Relaxed crystal structures

CaTm2O4 (Fd-3m), relaxed in r2SCAN+rVV10:
{"group": "Fd-3m", "origin": 2, "cell": {"a": 9.417}, "sites": [["Ca", "8a", 0.125, 0.125, 0.125], ["Tm", "16d", 0.5, 0.5, 0.5], ["O", "32e", 0.2639, 0.2639, 0.2639]]}

CdGa2O4 (Fd-3m), relaxed in r2SCAN+rVV10:
{"group": "Fd-3m", "origin": 2, "cell": {"a": 8.59}, "sites": [["Cd", "8a", 0.125, 0.125, 0.125], ["Ga", "16d", 0.5, 0.5, 0.5], ["O", "32e", 0.268, 0.268, 0.268]]}

CdAl2O4 (Fd-3m), relaxed in r2SCAN+rVV10:
{"group": "Fd-3m", "origin": 2, "cell": {"a": 8.357}, "sites": [["Cd", "8a", 0.125, 0.125, 0.125], ["Al", "16d", 0.5, 0.5, 0.5], ["O", "32e", 0.2701, 0.2701, 0.2701]]}

HgGa2O4 (Fd-3m), relaxed in r2SCAN+rVV10:
{"group": "Fd-3m", "origin": 2, "cell": {"a": 8.667}, "sites": [["Hg", "8a", 0.125, 0.125, 0.125], ["Ga", "16d", 0.5, 0.5, 0.5], ["O", "32e", 0.2701, 0.2701, 0.2701]]}

CaGa2O4 (Fd-3m), relaxed in r2SCAN+rVV10:
{"group": "Fd-3m", "origin": 2, "cell": {"a": 8.668}, "sites": [["Ca", "8a", 0.125, 0.125, 0.125], ["Ga", "16d", 0.5, 0.5, 0.5], ["O", "32e", 0.2685, 0.2685, 0.2685]]}

SrIn2O4 (Fd-3m), relaxed in r2SCAN+rVV10:
{"group": "Fd-3m", "origin": 2, "cell": {"a": 9.442}, "sites": [["Sr", "8a", 0.125, 0.125, 0.125], ["In", "16d", 0.5, 0.5, 0.5], ["O", "32e", 0.268, 0.268, 0.268]]}

Tl2SrO4 (Fd-3m), relaxed in r2SCAN+rVV10:
{"group": "Fd-3m", "origin": 2, "cell": {"a": 9.731}, "sites": [["Sr", "8a", 0.125, 0.125, 0.125], ["Tl", "16d", 0.5, 0.5, 0.5], ["O", "32e", 0.2655, 0.2655, 0.2655]]}

Tl2CaO4 (Fd-3m), relaxed in r2SCAN+rVV10:
{"group": "Fd-3m", "origin": 2, "cell": {"a": 9.539}, "sites": [["Ca", "8a", 0.125, 0.125, 0.125], ["Tl", "16d", 0.5, 0.5, 0.5], ["O", "32e", 0.2611, 0.2611, 0.2611]]}

Tl2SrO4 (Fd-3m), relaxed in r2SCAN:
{"group": "Fd-3m", "origin": 2, "cell": {"a": 9.766}, "sites": [["Sr", "8a", 0.125, 0.125, 0.125], ["Tl", "16d", 0.5, 0.5, 0.5], ["O", "32e", 0.2656, 0.2656, 0.2656]]}

BaTm2O4 (Fd-3m), relaxed in r2SCAN+rVV10:
{"group": "Fd-3m", "origin": 2, "cell": {"a": 9.768}, "sites": [["Ba", "8a", 0.125, 0.125, 0.125], ["Tm", "16d", 0.5, 0.5, 0.5], ["O", "32e", 0.2715, 0.2715, 0.2715]]}

BaLu2O4 (Fd-3m), relaxed in r2SCAN+rVV10:
{"group": "Fd-3m", "origin": 2, "cell": {"a": 9.755}, "sites": [["Ba", "8a", 0.125, 0.125, 0.125], ["Lu", "16d", 0.5, 0.5, 0.5], ["O", "32e", 0.2713, 0.2713, 0.2713]]}

BaIn2O4 (Fd-3m), relaxed in r2SCAN:
{"group": "Fd-3m", "origin": 2, "cell": {"a": 9.654}, "sites": [["Ba", "8a", 0.125, 0.125, 0.125], ["In", "16d", 0.5, 0.5, 0.5], ["O", "32e", 0.2717, 0.2717, 0.2717]]}

BaIn2O4 (Fd-3m), relaxed in r2SCAN+rVV10:
{"group": "Fd-3m", "origin": 2, "cell": {"a": 9.622}, "sites": [["Ba", "8a", 0.125, 0.125, 0.125], ["In", "16d", 0.5, 0.5, 0.5], ["O", "32e", 0.2716, 0.2716, 0.2716]]}

RaLu2O4 (Fd-3m), relaxed in r2SCAN+rVV10:
{"group": "Fd-3m", "origin": 2, "cell": {"a": 9.849}, "sites": [["Ra", "8a", 0.125, 0.125, 0.125], ["Lu", "16d", 0.5, 0.5, 0.5], ["O", "32e", 0.2732, 0.2732, 0.2732]]}

FeGa2O4 (Fd-3m), relaxed in r2SCAN+rVV10:
{"group": "Fd-3m", "origin": 2, "cell": {"a": 8.359}, "sites": [["Fe", "8a", 0.125, 0.125, 0.125], ["Ga", "16d", 0.5, 0.5, 0.5], ["O", "32e", 0.2624, 0.2624, 0.2624]]}

Tl2BaO4 (Fd-3m), relaxed in r2SCAN:
{"group": "Fd-3m", "origin": 2, "cell": {"a": 9.952}, "sites": [["Ba", "8a", 0.125, 0.125, 0.125], ["Tl", "16d", 0.5, 0.5, 0.5], ["O", "32e", 0.2694, 0.2694, 0.2694]]}

Tl2RaO4 (Fd-3m), relaxed in r2SCAN:
{"group": "Fd-3m", "origin": 2, "cell": {"a": 10.051}, "sites": [["Ra", "8a", 0.125, 0.125, 0.125], ["Tl", "16d", 0.5, 0.5, 0.5], ["O", "32e", 0.2713, 0.2713, 0.2713]]}

EuIn2O4 (Fd-3m), relaxed in r2SCAN+rVV10:
{"group": "Fd-3m", "origin": 2, "cell": {"a": 9.41}, "sites": [["Eu", "8a", 0.125, 0.125, 0.125], ["In", "16d", 0.5, 0.5, 0.5], ["O", "32e", 0.2665, 0.2665, 0.2665]]}

CdFe2O4 (Fd-3m), relaxed in r2SCAN+rVV10:
{"group": "Fd-3m", "origin": 2, "cell": {"a": 8.685}, "sites": [["Cd", "8a", 0.125, 0.125, 0.125], ["Fe", "16d", 0.5, 0.5, 0.5], ["O", "32e", 0.2674, 0.2674, 0.2674]]}
